Relaxed structures from a DFT study of gaseous Ni(OMe); name: methoxonickel

They can include metastable forms and fragments. An ion may have rearranged or come apart. Learned potentials proposed many of the starting structures.

The neutral form of Ni(OMe) (1 C, 3 H, 1 Ni and 1 O atoms, doublet), relaxed in ωB97X-D3(BJ):
6
pbc="F F F"
Ni -0.366 -1.065 2.015
C 0.049 0.237 -0.428
O 0.559 -0.574 0.599
H -0.239 1.236 -0.071
H 0.825 0.372 -1.194
H -0.828 -0.205 -0.921

The cation of Ni(OMe) (1 C, 3 H, 1 Ni and 1 O atoms, charge +1, triplet), relaxed in ωB97X-D3(BJ):
6
pbc="F F F"
Ni -0.208 1.457 1.848
C 0.068 -0.357 -0.386
O -0.327 0.832 0.269
H 0.731 -0.071 -1.209
H -0.832 -0.809 -0.813
H 0.569 -1.052 0.291

The anion of Ni(OMe) (1 C, 3 H, 1 Ni and 1 O atoms, charge -1, triplet), relaxed in ωB97X-D3(BJ):
6
pbc="F F F"
Ni -0.408 -1.105 2.065
C 0.067 0.234 -0.425
O 0.584 -0.567 0.578
H -0.229 1.242 -0.074
H 0.815 0.392 -1.228
H -0.829 -0.195 -0.915
